Relaxed structures: Fm-3m Pt(110) on Pnma Pt3Ge2(101)

10 cells of Pt(110) on 1 of Pt3Ge2(101), with [001] along [010]; the film is strained by +1.2% and −3.8% in the plane and +2.6% along its normal. The learned potential PET-MAD placed the film on the substrate, for up to three pairs of terminations. DFT then relaxed up to 6 Å on each side of the interface, with the rest of the substrate held and the rest of the film rigid, and the same atoms of each slab alone.

The interface (32 Ge and 138 Pt atoms), relaxed in r2SCAN+rVV10:
170
Lattice="7.5684 0 0 0 14.0786 0 0 0 38.4" pbc="T T F"
Ge 5.681 8.495 7.196
Pt 1.897 11.914 7.64
Pt 0.443 7.722 7.683
Pt 3.348 7.723 7.684
Pt 4.287 10.455 7.832
Pt 7.074 10.457 7.833
Ge 1.894 9.595 8.276
Ge 5.673 2.371 8.356
Pt 5.679 6.357 8.389
Ge 3.929 12.877 8.416
Ge 7.433 12.878 8.42
Pt 1.895 5.582 8.603
Pt 0.442 1.477 9.042
Pt 3.344 1.476 9.039
Pt 4.261 4.214 9.3
Pt 7.094 4.219 9.29
Pt 5.677 0.117 9.46
Ge 1.892 3.36 9.736
Ge 0.091 6.673 9.896
Ge 3.699 6.671 9.894
Ge 5.676 10.269 9.926
Pt 1.894 13.502 10.122
Pt 0.467 9.361 10.48
Pt 3.311 9.359 10.475
Pt 4.234 12.163 10.887
Pt 7.12 12.166 10.891
Pt 5.673 7.98 11.054
Ge 3.93 0.631 11.352
Ge 7.428 0.63 11.351
Ge 5.678 4.03 11.415
Ge 1.892 11.267 11.354
Pt 1.893 7.324 11.708
Pt 0.457 3.163 11.932
Pt 3.327 3.158 11.938
Pt 4.231 5.934 12.334
Pt 7.122 5.941 12.339
Pt 5.676 1.891 12.84
Ge 1.892 5.052 12.844
Pt 1.892 0.956 12.879
Ge 3.98 8.506 12.856
Ge 7.373 8.506 12.856
Ge 5.676 11.889 12.958
Pt 0.436 11.068 13.346
Pt 3.342 11.076 13.483
Pt 4.266 13.84 13.894
Pt 7.139 13.836 13.875
Pt 5.693 9.75 14.304
Ge 1.902 12.972 14.348
Ge 0.15 2.28 14.402
Ge 3.51 2.313 14.445
Ge 5.621 5.627 14.461
Pt 1.83 8.939 14.464
Pt 0.326 4.758 14.851
Pt 3.329 4.749 15.01
Pt 4.187 7.594 15.149
Pt 7.019 7.544 15.288
Ge 1.826 6.686 15.537
Pt 5.612 2.101 15.746
Ge 0.102 10.493 15.716
Ge 3.773 9.999 15.924
Ge 5.664 13.728 16.086
Pt 1.748 2.747 16.2
Pt 3.299 12.765 16.431
Pt 0.426 12.903 16.507
Pt 5.501 4.595 16.845
Pt 5.577 11.306 16.937
Ge 2.193 0.669 17.422
Pt 1.874 10.459 17.352
Pt 0.527 5.852 17.515
Pt 3.324 6.526 17.537
Pt 7.424 1.318 17.717
Pt 6.959 9.062 17.655
Ge 5.711 6.944 17.771
Pt 4.562 0.963 18.081
Ge 1.523 8.121 18.171
Pt 4.253 9.196 18.363
Ge 0.542 3.639 18.61
Ge 4.295 3.732 18.749
Ge 0.646 12.193 18.875
Ge 4.429 12.28 18.906
Pt 2.443 2.342 19.562
Pt 6.299 5.225 19.612
Pt 2.435 5.183 19.694
Pt 6.383 10.789 19.745
Pt 2.508 13.692 19.733
Pt 6.365 13.706 19.736
Pt 6.21 2.427 19.81
Pt 2.596 10.854 19.949
Pt 6.26 7.982 20.024
Pt 2.611 7.955 20.185
Pt 0.645 1.01 21.252
Pt 4.388 0.997 21.268
Pt 0.622 3.759 21.259
Pt 4.368 3.788 21.298
Pt 0.599 6.549 21.298
Pt 0.643 9.412 21.343
Pt 4.46 6.494 21.36
Pt 4.473 9.446 21.41
Pt 0.637 12.286 21.375
Pt 4.495 12.289 21.401
Pt 2.518 2.377 22.727
Pt 6.307 2.391 22.734
Pt 2.499 5.166 22.715
Pt 6.331 5.154 22.737
Pt 2.529 13.676 22.749
Pt 2.523 7.97 22.841
Pt 6.326 7.969 22.796
Pt 2.534 10.829 22.776
Pt 6.355 10.823 22.766
Pt 6.332 13.687 22.762
Pt 0.637 0.979 24.16
Pt 4.421 0.978 24.154
Pt 0.644 3.772 24.169
Pt 4.413 3.779 24.169
Pt 0.635 6.566 24.187
Pt 4.426 6.567 24.189
Pt 0.638 9.414 24.189
Pt 4.436 9.417 24.186
Pt 0.652 12.243 24.184
Pt 4.428 12.24 24.178
Pt 2.533 2.373 25.603
Pt 6.318 2.373 25.603
Pt 2.533 5.189 25.603
Pt 6.318 5.189 25.603
Pt 2.533 8.005 25.603
Pt 6.318 8.005 25.603
Pt 2.533 10.82 25.603
Pt 6.318 10.82 25.603
Pt 2.533 13.636 25.603
Pt 6.318 13.636 25.603
Pt 0.641 0.965 27.007
Pt 4.425 0.965 27.007
Pt 0.641 3.781 27.007
Pt 4.425 3.781 27.007
Pt 0.641 6.597 27.007
Pt 4.425 6.597 27.007
Pt 0.641 9.412 27.007
Pt 4.425 9.412 27.007
Pt 0.641 12.228 27.007
Pt 4.425 12.228 27.007
Pt 2.533 2.374 28.443
Pt 6.317 2.374 28.443
Pt 2.533 5.189 28.443
Pt 6.317 5.189 28.443
Pt 2.533 8.005 28.443
Pt 6.317 8.005 28.443
Pt 2.533 10.821 28.443
Pt 6.317 10.821 28.443
Pt 2.533 13.637 28.443
Pt 6.317 13.637 28.443
Pt 0.644 0.965 29.936
Pt 4.428 0.965 29.936
Pt 0.644 3.781 29.936
Pt 4.428 3.781 29.936
Pt 0.644 6.597 29.936
Pt 4.428 6.597 29.936
Pt 0.644 9.413 29.936
Pt 4.428 9.413 29.936
Pt 0.644 12.228 29.936
Pt 4.428 12.228 29.936
Pt 2.537 2.372 31.194
Pt 6.322 2.372 31.194
Pt 2.537 5.188 31.194
Pt 6.322 5.188 31.194
Pt 2.537 8.004 31.194
Pt 6.322 8.004 31.194
Pt 2.537 10.82 31.194
Pt 6.322 10.82 31.194
Pt 2.537 13.635 31.194
Pt 6.322 13.635 31.194

The slab of Pnma Pt3Ge2(101) alone (32 Ge and 48 Pt atoms), relaxed in r2SCAN+rVV10:
80
Lattice="7.5684 0 0 0 14.0786 0 0 0 25.6" pbc="T T F"
Ge 5.681 8.495 6.968
Pt 1.897 11.914 7.411
Pt 0.443 7.722 7.454
Pt 3.348 7.723 7.455
Pt 4.287 10.455 7.603
Pt 7.074 10.457 7.604
Ge 1.894 9.595 8.047
Ge 5.673 2.371 8.127
Pt 5.679 6.357 8.161
Ge 3.929 12.877 8.187
Ge 7.433 12.878 8.191
Pt 1.895 5.582 8.374
Pt 0.442 1.477 8.813
Pt 3.344 1.476 8.811
Pt 4.261 4.214 9.071
Pt 7.094 4.219 9.061
Pt 5.677 0.117 9.232
Ge 1.892 3.36 9.507
Ge 0.091 6.673 9.667
Ge 3.699 6.671 9.665
Ge 5.676 10.269 9.698
Pt 1.894 13.502 9.894
Pt 3.311 9.359 10.246
Pt 0.467 9.361 10.251
Pt 4.234 12.163 10.658
Pt 7.12 12.166 10.662
Pt 5.673 7.98 10.825
Ge 3.93 0.631 11.123
Ge 7.428 0.63 11.122
Ge 1.892 11.267 11.125
Ge 5.678 4.03 11.187
Pt 1.893 7.324 11.479
Pt 0.457 3.163 11.703
Pt 3.327 3.158 11.709
Pt 4.231 5.934 12.105
Pt 7.122 5.941 12.11
Pt 5.676 1.891 12.611
Ge 1.892 5.052 12.616
Ge 3.98 8.506 12.627
Ge 7.373 8.506 12.627
Pt 1.892 0.956 12.65
Ge 5.676 11.889 12.729
Pt 0.452 11.05 13.212
Pt 3.333 11.05 13.211
Pt 4.246 13.802 13.657
Pt 7.108 13.802 13.656
Ge 0.125 2.267 14.144
Ge 3.66 2.267 14.146
Pt 5.677 9.765 14.092
Ge 1.893 12.939 14.102
Ge 5.675 5.663 14.209
Pt 1.892 8.913 14.299
Pt 0.441 4.851 14.684
Pt 3.342 4.851 14.684
Pt 4.263 7.592 15.037
Pt 7.088 7.591 15.037
Pt 5.676 3.406 15.351
Ge 1.891 6.718 15.548
Ge 0.115 10.194 15.635
Ge 3.67 10.194 15.634
Ge 5.677 13.642 15.838
Pt 1.892 2.843 15.925
Pt 0.444 12.745 16.293
Pt 3.341 12.745 16.293
Pt 4.203 1.446 16.54
Pt 7.15 1.446 16.54
Pt 5.676 11.283 16.826
Ge 1.892 0.565 17.032
Ge 0.116 3.977 17.214
Ge 3.668 3.977 17.214
Ge 5.677 7.364 17.259
Pt 1.892 10.678 17.478
Pt 0.484 6.437 17.601
Pt 3.3 6.437 17.6
Pt 5.676 5.047 17.925
Pt 4.191 9.234 17.959
Pt 7.163 9.233 17.959
Ge 1.892 8.313 18.363
Ge 3.921 11.716 18.631
Ge 7.431 11.716 18.631

The strained slab of Fm-3m Pt(110) alone (90 Pt atoms), relaxed in r2SCAN+rVV10:
90
Lattice="7.5684 0 0 0 14.0786 0 0 0 25.6" pbc="T T F"
Pt 2.523 2.389 7.259
Pt 6.307 2.389 7.259
Pt 2.523 5.205 7.259
Pt 6.307 5.205 7.259
Pt 2.523 8.021 7.259
Pt 6.307 8.021 7.259
Pt 2.523 10.837 7.259
Pt 6.307 10.837 7.259
Pt 2.523 13.652 7.259
Pt 6.307 13.652 7.259
Pt 0.631 0.981 8.518
Pt 4.415 0.981 8.518
Pt 0.631 3.797 8.518
Pt 4.415 3.797 8.518
Pt 0.631 6.613 8.518
Pt 4.415 6.613 8.518
Pt 0.631 9.429 8.518
Pt 4.415 9.429 8.518
Pt 0.631 12.244 8.518
Pt 4.415 12.244 8.518
Pt 2.523 2.389 9.998
Pt 6.307 2.389 9.998
Pt 2.523 5.205 9.998
Pt 6.307 5.205 9.998
Pt 2.523 8.021 9.998
Pt 6.307 8.021 9.998
Pt 2.523 10.836 9.998
Pt 6.307 10.836 9.998
Pt 2.523 13.652 9.998
Pt 6.307 13.652 9.998
Pt 0.631 0.981 11.392
Pt 4.415 0.981 11.392
Pt 0.631 3.797 11.392
Pt 4.415 3.797 11.392
Pt 0.631 6.613 11.392
Pt 4.415 6.613 11.392
Pt 0.631 9.428 11.392
Pt 4.415 9.428 11.392
Pt 0.631 12.244 11.392
Pt 4.415 12.244 11.392
Pt 2.522 2.389 12.806
Pt 6.307 2.389 12.806
Pt 2.522 5.205 12.806
Pt 6.307 5.205 12.806
Pt 2.522 8.021 12.806
Pt 6.307 8.021 12.806
Pt 2.522 10.836 12.806
Pt 6.307 10.836 12.806
Pt 2.522 13.652 12.806
Pt 6.307 13.652 12.806
Pt 0.63 0.981 14.21
Pt 4.414 0.981 14.21
Pt 0.63 3.797 14.21
Pt 4.414 3.797 14.21
Pt 0.63 6.613 14.21
Pt 4.414 6.613 14.21
Pt 0.63 9.429 14.21
Pt 4.414 9.429 14.21
Pt 0.63 12.244 14.21
Pt 4.414 12.244 14.21
Pt 2.522 2.39 15.646
Pt 6.306 2.39 15.646
Pt 2.522 5.206 15.646
Pt 6.306 5.206 15.646
Pt 2.522 8.021 15.646
Pt 6.306 8.021 15.646
Pt 2.522 10.837 15.646
Pt 6.306 10.837 15.646
Pt 2.522 13.653 15.646
Pt 6.306 13.653 15.646
Pt 0.633 0.982 17.139
Pt 4.417 0.982 17.139
Pt 0.633 3.797 17.139
Pt 4.417 3.797 17.139
Pt 0.633 6.613 17.139
Pt 4.417 6.613 17.139
Pt 0.633 9.429 17.139
Pt 4.417 9.429 17.139
Pt 0.633 12.245 17.139
Pt 4.417 12.245 17.139
Pt 2.526 2.389 18.397
Pt 6.311 2.389 18.397
Pt 2.526 5.204 18.397
Pt 6.311 5.204 18.397
Pt 2.526 8.02 18.397
Pt 6.311 8.02 18.397
Pt 2.526 10.836 18.397
Pt 6.311 10.836 18.397
Pt 2.526 13.652 18.397
Pt 6.311 13.652 18.397

The interface (32 Ge and 138 Pt atoms), relaxed in r2SCAN+rVV10:
170
Lattice="7.5684 0 0 0 14.0786 0 0 0 38.4" pbc="T T F"
Ge 5.68 0.623 7.191
Pt 1.894 4.023 7.587
Pt 0.437 13.936 7.693
Pt 3.352 13.938 7.694
Pt 4.289 2.599 7.821
Pt 7.069 2.6 7.822
Ge 1.893 1.73 8.269
Pt 5.679 12.536 8.345
Ge 3.949 5.032 8.374
Ge 7.408 5.033 8.374
Ge 5.678 8.527 8.553
Pt 1.894 11.786 8.59
Pt 0.408 7.628 8.951
Pt 3.377 7.625 8.95
Pt 4.25 10.383 9.262
Pt 7.104 10.388 9.258
Pt 5.677 6.303 9.639
Ge 1.892 9.513 9.643
Ge 5.675 2.38 9.916
Ge 0.073 12.847 9.887
Ge 3.717 12.844 9.885
Pt 1.893 5.558 9.999
Pt 0.469 1.458 10.467
Pt 3.309 1.454 10.463
Pt 4.22 4.262 10.857
Pt 7.132 4.265 10.858
Pt 5.674 0.09 11.04
Ge 1.892 3.361 11.341
Ge 0.151 6.79 11.39
Ge 3.639 6.788 11.387
Ge 5.677 10.236 11.388
Pt 1.892 13.488 11.691
Pt 0.457 9.342 11.877
Pt 3.324 9.337 11.878
Pt 4.237 12.129 12.344
Pt 7.115 12.135 12.348
Pt 5.676 7.915 12.476
Ge 3.98 0.624 12.844
Ge 7.373 0.624 12.844
Ge 1.892 11.213 12.85
Ge 5.676 4.039 12.925
Pt 1.892 7.376 13.268
Pt 0.458 3.236 13.41
Pt 3.324 3.223 13.392
Pt 4.216 5.945 13.877
Pt 7.105 5.963 13.889
Pt 5.673 1.879 14.221
Pt 1.895 1.024 14.352
Ge 7.413 8.51 14.419
Ge 5.678 11.822 14.437
Ge 1.875 5.117 14.487
Ge 3.94 8.453 14.471
Pt 0.425 10.965 14.945
Pt 3.334 10.989 14.9
Pt 4.258 13.787 15.223
Pt 7.134 13.789 15.231
Ge 1.927 12.929 15.607
Ge 3.54 2.457 15.745
Ge 0.193 2.421 15.755
Pt 5.6 9.702 15.909
Ge 5.611 5.752 15.996
Pt 1.924 8.953 16.133
Pt 0.462 4.917 16.607
Pt 3.252 4.89 16.647
Pt 5.671 3.364 16.677
Pt 7.061 7.57 16.802
Pt 4.156 7.459 17.154
Ge 5.732 13.342 17.25
Pt 1.872 2.529 17.553
Pt 3.415 12.29 17.584
Pt 0.609 12.391 17.612
Pt 4.316 1.194 17.741
Ge 1.732 6.906 17.71
Ge 0.18 9.874 17.685
Pt 7.059 1.203 17.826
Ge 3.764 9.815 17.811
Pt 5.833 11.285 18.443
Ge 2.077 0.227 18.565
Ge 6.064 3.985 18.946
Ge 2.445 4.315 19.067
Pt 4.374 5.703 19.393
Pt 0.392 5.53 19.517
Pt 0.491 8.219 19.534
Pt 4.046 8.326 19.843
Pt 0.297 2.666 19.95
Pt 4.099 2.659 19.966
Pt 0.397 10.973 19.975
Pt 3.796 11.042 20.028
Pt 4.001 13.845 20.039
Pt 0.239 13.861 20.046
Pt 6.045 6.867 21.136
Pt 2.215 6.773 21.232
Pt 6.002 9.571 21.244
Pt 5.92 12.361 21.294
Pt 2.154 1.22 21.412
Pt 5.927 1.2 21.364
Pt 5.948 4.133 21.404
Pt 2.117 9.496 21.382
Pt 2.102 12.44 21.446
Pt 2.161 4.045 21.457
Pt 0.27 5.457 22.745
Pt 0.247 8.184 22.734
Pt 4.101 8.205 22.703
Pt 0.239 2.588 22.813
Pt 4.06 2.592 22.815
Pt 4.067 5.458 22.751
Pt 0.248 10.981 22.779
Pt 4.03 10.987 22.778
Pt 0.216 13.831 22.805
Pt 4.061 13.817 22.799
Pt 2.147 1.172 24.206
Pt 5.927 1.173 24.208
Pt 2.15 4.018 24.212
Pt 5.935 4.019 24.192
Pt 2.165 6.826 24.155
Pt 5.941 6.814 24.161
Pt 2.151 9.602 24.21
Pt 5.933 9.604 24.182
Pt 2.14 12.424 24.221
Pt 5.93 12.412 24.179
Pt 0.256 2.588 25.618
Pt 4.04 2.588 25.618
Pt 0.256 5.403 25.618
Pt 4.04 5.403 25.618
Pt 0.256 8.219 25.618
Pt 4.04 8.219 25.618
Pt 0.256 11.035 25.618
Pt 4.04 11.035 25.618
Pt 0.256 13.851 25.618
Pt 4.04 13.851 25.618
Pt 2.148 1.18 27.022
Pt 5.932 1.18 27.022
Pt 2.148 3.996 27.022
Pt 5.932 3.996 27.022
Pt 2.148 6.811 27.022
Pt 5.932 6.811 27.022
Pt 2.148 9.627 27.022
Pt 5.932 9.627 27.022
Pt 2.148 12.443 27.022
Pt 5.932 12.443 27.022
Pt 0.256 2.588 28.458
Pt 4.04 2.588 28.458
Pt 0.256 5.404 28.458
Pt 4.04 5.404 28.458
Pt 0.256 8.22 28.458
Pt 4.04 8.22 28.458
Pt 0.256 11.036 28.458
Pt 4.04 11.036 28.458
Pt 0.256 13.851 28.458
Pt 4.04 13.851 28.458
Pt 2.151 1.18 29.951
Pt 5.935 1.18 29.951
Pt 2.151 3.996 29.951
Pt 5.935 3.996 29.951
Pt 2.151 6.811 29.951
Pt 5.935 6.811 29.951
Pt 2.151 9.627 29.951
Pt 5.935 9.627 29.951
Pt 2.151 12.443 29.951
Pt 5.935 12.443 29.951
Pt 0.26 2.587 31.209
Pt 4.044 2.587 31.209
Pt 0.26 5.403 31.209
Pt 4.044 5.403 31.209
Pt 0.26 8.219 31.209
Pt 4.044 8.219 31.209
Pt 0.26 11.034 31.209
Pt 4.044 11.034 31.209
Pt 0.26 13.85 31.209
Pt 4.044 13.85 31.209

The slab of Pnma Pt3Ge2(101) alone (32 Ge and 48 Pt atoms), relaxed in r2SCAN+rVV10:
80
Lattice="7.5684 0 0 0 14.0786 0 0 0 25.6" pbc="T T F"
Ge 5.68 0.623 6.97
Pt 1.894 4.023 7.365
Pt 0.437 13.936 7.471
Pt 3.352 13.938 7.472
Pt 4.289 2.599 7.6
Pt 7.069 2.6 7.601
Ge 1.893 1.73 8.048
Pt 5.679 12.536 8.124
Ge 3.949 5.032 8.152
Ge 7.408 5.033 8.153
Ge 5.678 8.527 8.331
Pt 1.894 11.786 8.368
Pt 0.408 7.628 8.73
Pt 3.377 7.625 8.728
Pt 4.25 10.383 9.04
Pt 7.104 10.388 9.036
Pt 5.677 6.303 9.418
Ge 1.892 9.513 9.421
Ge 5.675 2.38 9.694
Ge 0.073 12.847 9.665
Ge 3.717 12.844 9.664
Pt 1.893 5.558 9.777
Pt 0.469 1.458 10.245
Pt 3.309 1.454 10.241
Pt 4.22 4.262 10.636
Pt 7.132 4.265 10.637
Pt 5.674 0.09 10.818
Ge 1.892 3.361 11.119
Ge 0.151 6.79 11.168
Ge 3.639 6.788 11.166
Ge 5.677 10.236 11.166
Pt 1.892 13.488 11.47
Pt 0.457 9.342 11.656
Pt 3.324 9.337 11.657
Pt 4.237 12.129 12.122
Pt 7.115 12.135 12.127
Pt 5.676 7.915 12.254
Ge 3.98 0.624 12.623
Ge 7.373 0.624 12.623
Ge 1.892 11.213 12.628
Ge 5.676 4.039 12.704
Pt 1.892 7.376 13.046
Pt 0.459 3.203 13.205
Pt 3.326 3.203 13.205
Pt 4.253 5.95 13.661
Pt 7.1 5.951 13.66
Pt 5.676 1.911 14.069
Ge 3.909 8.529 14.108
Ge 7.444 8.529 14.108
Ge 1.892 5.081 14.155
Ge 5.675 11.907 14.223
Pt 1.892 1.063 14.272
Pt 0.428 11.073 14.687
Pt 3.355 11.073 14.687
Pt 4.259 13.825 15.049
Pt 7.092 13.824 15.048
Pt 5.676 9.678 15.456
Ge 1.891 12.942 15.521
Ge 0.106 2.336 15.622
Ge 3.679 2.336 15.622
Pt 1.892 8.995 15.762
Ge 5.676 5.782 15.894
Pt 0.423 4.882 16.3
Pt 3.361 4.882 16.3
Pt 4.194 7.672 16.563
Pt 7.159 7.673 16.563
Pt 5.676 3.398 16.861
Ge 1.892 6.786 16.975
Ge 0.176 10.177 17.185
Ge 3.608 10.177 17.185
Ge 5.676 13.537 17.271
Pt 1.892 2.781 17.448
Pt 0.488 12.621 17.583
Pt 3.296 12.621 17.582
Pt 4.187 1.336 17.945
Pt 7.166 1.336 17.945
Pt 5.676 11.207 17.913
Ge 1.892 0.426 18.349
Ge 3.902 3.814 18.637
Ge 7.451 3.813 18.637

The interface (32 Ge and 138 Pt atoms), relaxed in r2SCAN+rVV10:
170
Lattice="7.5684 0 0 0 14.0786 0 0 0 38.4" pbc="T T F"
Ge 0.168 3.671 7.214
Ge 3.618 3.673 7.213
Ge 5.673 6.946 7.285
Pt 1.893 10.262 7.903
Pt 0.4 6.091 7.95
Pt 3.382 6.093 7.954
Pt 4.279 8.827 8.216
Pt 7.072 8.831 8.212
Pt 5.676 4.605 8.292
Ge 1.89 7.96 8.596
Ge 3.954 11.27 8.671
Ge 7.403 11.272 8.671
Ge 5.678 0.618 8.887
Pt 1.894 3.962 9.046
Pt 0.406 13.825 9.262
Pt 3.38 13.824 9.264
Pt 4.229 2.517 9.508
Pt 7.126 2.519 9.507
Ge 1.893 1.608 10.033
Pt 5.677 12.498 9.995
Ge 3.949 5.052 10.222
Ge 7.409 5.055 10.22
Ge 5.677 8.542 10.28
Pt 1.893 11.768 10.315
Pt 3.311 7.646 10.787
Pt 0.47 7.651 10.786
Pt 4.214 10.44 11.152
Pt 7.139 10.446 11.154
Pt 5.675 6.374 11.586
Ge 1.892 9.573 11.632
Ge 5.675 2.318 11.699
Pt 1.891 5.444 11.749
Ge 3.641 12.948 11.727
Ge 0.15 12.952 11.728
Pt 0.44 1.439 12.177
Pt 3.342 1.435 12.178
Pt 4.233 4.199 12.641
Pt 7.12 4.199 12.641
Pt 5.676 14.059 12.794
Ge 1.892 3.317 13.136
Ge 0.196 6.733 13.218
Ge 3.589 6.733 13.218
Ge 5.676 10.222 13.212
Pt 1.892 13.486 13.595
Pt 0.457 9.399 13.695
Pt 3.327 9.4 13.697
Pt 5.675 7.939 14.324
Pt 4.262 12.096 14.319
Pt 7.09 12.096 14.318
Ge 3.97 0.574 14.65
Ge 7.382 0.573 14.651
Ge 5.676 3.896 14.71
Ge 1.891 11.257 14.852
Pt 1.892 7.351 14.996
Pt 0.443 3.024 15.196
Pt 3.34 3.022 15.197
Pt 4.244 5.835 15.487
Pt 7.106 5.838 15.489
Ge 1.89 5.012 15.873
Ge 3.825 8.782 16.039
Ge 7.525 8.776 16.034
Pt 5.676 1.791 16.175
Pt 1.89 0.888 16.328
Ge 5.672 11.696 16.529
Pt 0.472 10.975 16.978
Pt 3.298 10.981 16.982
Pt 4.201 13.619 17.007
Pt 7.15 13.617 17.01
Ge 5.674 5.365 17.575
Ge 0.116 1.872 17.82
Ge 3.664 1.873 17.819
Pt 0.467 4.388 17.787
Pt 3.312 4.388 17.787
Pt 1.887 8.706 17.782
Pt 4.319 7.365 17.869
Pt 7.018 7.372 17.87
Pt 5.669 9.975 18.361
Ge 1.885 12.857 18.358
Pt 5.672 3.272 18.715
Ge 1.886 6.454 18.767
Pt 0.142 0.165 19.681
Pt 3.627 0.163 19.677
Pt 0.034 11.53 19.661
Pt 3.738 11.529 19.664
Pt 0.012 8.793 19.968
Pt 3.76 8.791 19.966
Pt 0.326 2.91 20.064
Pt 3.448 2.909 20.064
Pt 3.818 5.797 20.112
Pt 7.521 5.797 20.11
Pt 5.67 12.892 21.08
Pt 5.669 1.518 21.161
Pt 1.885 7.345 21.339
Pt 5.67 7.32 21.343
Pt 1.886 10.122 21.303
Pt 5.67 10.177 21.255
Pt 1.886 12.764 21.309
Pt 5.67 4.276 21.358
Pt 1.886 1.388 21.503
Pt 1.886 4.478 21.522
Pt 3.868 0.106 22.687
Pt 7.472 0.106 22.686
Pt 3.807 11.449 22.719
Pt 7.532 11.449 22.719
Pt 0.008 2.944 22.805
Pt 3.763 2.944 22.805
Pt 3.818 5.858 22.822
Pt 7.521 5.858 22.821
Pt 3.779 8.674 22.775
Pt 7.561 8.675 22.775
Pt 1.885 1.541 24.212
Pt 5.67 1.558 24.155
Pt 1.886 4.414 24.231
Pt 5.67 4.386 24.167
Pt 1.885 7.247 24.187
Pt 5.67 7.252 24.2
Pt 1.886 10.07 24.188
Pt 5.67 10.063 24.16
Pt 5.67 12.84 24.171
Pt 1.885 12.861 24.151
Pt 3.777 0.188 25.607
Pt 7.562 0.188 25.607
Pt 3.777 3.004 25.607
Pt 7.562 3.004 25.607
Pt 3.777 5.82 25.607
Pt 7.562 5.82 25.607
Pt 3.777 8.635 25.607
Pt 7.562 8.635 25.607
Pt 3.777 11.451 25.607
Pt 7.562 11.451 25.607
Pt 1.885 1.596 27.011
Pt 5.669 1.596 27.011
Pt 1.885 4.412 27.011
Pt 5.669 4.412 27.011
Pt 1.885 7.228 27.011
Pt 5.669 7.228 27.011
Pt 1.885 10.043 27.011
Pt 5.669 10.043 27.011
Pt 1.885 12.859 27.011
Pt 5.669 12.859 27.011
Pt 3.777 0.189 28.447
Pt 7.561 0.189 28.447
Pt 3.777 3.005 28.447
Pt 7.561 3.005 28.447
Pt 3.777 5.82 28.447
Pt 7.561 5.82 28.447
Pt 3.777 8.636 28.447
Pt 7.561 8.636 28.447
Pt 3.777 11.452 28.447
Pt 7.561 11.452 28.447
Pt 1.888 1.596 29.94
Pt 5.673 1.596 29.94
Pt 1.888 4.412 29.94
Pt 5.673 4.412 29.94
Pt 1.888 7.228 29.94
Pt 5.673 7.228 29.94
Pt 1.888 10.043 29.94
Pt 5.673 10.043 29.94
Pt 1.888 12.859 29.94
Pt 5.673 12.859 29.94
Pt 3.781 0.188 31.198
Pt 7.566 0.188 31.198
Pt 3.781 3.003 31.198
Pt 7.566 3.003 31.198
Pt 3.781 5.819 31.198
Pt 7.566 5.819 31.198
Pt 3.781 8.635 31.198
Pt 7.566 8.635 31.198
Pt 3.781 11.45 31.198
Pt 7.566 11.45 31.198

The slab of Pnma Pt3Ge2(101) alone (32 Ge and 48 Pt atoms), relaxed in r2SCAN+rVV10:
80
Lattice="7.5684 0 0 0 14.0786 0 0 0 25.6" pbc="T T F"
Ge 0.168 3.671 6.984
Ge 3.618 3.673 6.982
Ge 5.673 6.946 7.055
Pt 0.4 6.091 7.72
Pt 3.382 6.093 7.724
Pt 1.893 10.262 7.673
Pt 4.279 8.827 7.986
Pt 7.072 8.831 7.982
Pt 5.676 4.605 8.062
Ge 1.89 7.96 8.366
Ge 3.954 11.27 8.441
Ge 7.403 11.272 8.441
Ge 5.678 0.618 8.656
Pt 1.894 3.962 8.816
Pt 0.406 13.825 9.031
Pt 3.38 13.824 9.033
Pt 4.229 2.517 9.278
Pt 7.126 2.519 9.277
Ge 1.893 1.608 9.802
Pt 5.677 12.498 9.765
Ge 3.949 5.052 9.992
Ge 7.409 5.055 9.989
Ge 5.677 8.542 10.049
Pt 1.893 11.768 10.085
Pt 3.311 7.646 10.557
Pt 0.47 7.651 10.556
Pt 4.214 10.44 10.922
Pt 7.139 10.446 10.924
Pt 5.675 6.374 11.356
Ge 1.892 9.573 11.402
Ge 5.675 2.318 11.469
Pt 1.891 5.444 11.519
Ge 3.641 12.948 11.496
Ge 0.15 12.952 11.498
Pt 0.44 1.439 11.947
Pt 3.342 1.435 11.948
Pt 4.233 4.199 12.41
Pt 7.12 4.199 12.41
Pt 5.676 14.059 12.564
Ge 1.892 3.317 12.906
Ge 0.196 6.733 12.987
Ge 3.589 6.733 12.987
Ge 5.676 10.222 12.982
Pt 1.892 13.515 13.338
Pt 0.463 9.371 13.515
Pt 3.321 9.371 13.515
Pt 4.276 12.127 13.978
Pt 7.078 12.127 13.977
Pt 5.676 7.949 14.099
Ge 3.908 0.633 14.412
Ge 7.446 0.633 14.411
Ge 5.677 4.069 14.515
Ge 1.892 11.246 14.456
Pt 1.892 7.303 14.76
Pt 0.434 3.193 14.968
Pt 3.352 3.192 14.967
Pt 4.259 5.953 15.387
Pt 7.093 5.954 15.387
Pt 5.677 1.825 15.752
Ge 1.892 5.041 15.899
Ge 3.901 8.598 15.942
Ge 7.452 8.599 15.942
Pt 1.892 1.108 16.077
Ge 5.677 11.947 16.297
Pt 0.471 11.066 16.565
Pt 3.314 11.066 16.565
Pt 4.201 13.869 16.844
Pt 7.153 13.869 16.844
Pt 5.677 9.672 17.284
Ge 1.893 12.965 17.265
Ge 0.176 2.344 17.441
Ge 3.609 2.345 17.44
Pt 1.892 8.891 17.387
Ge 5.676 5.66 17.618
Pt 0.499 4.777 17.961
Pt 3.286 4.777 17.961
Pt 5.677 3.342 18.228
Pt 4.253 7.553 18.165
Pt 7.1 7.553 18.165
Ge 1.892 6.754 18.622
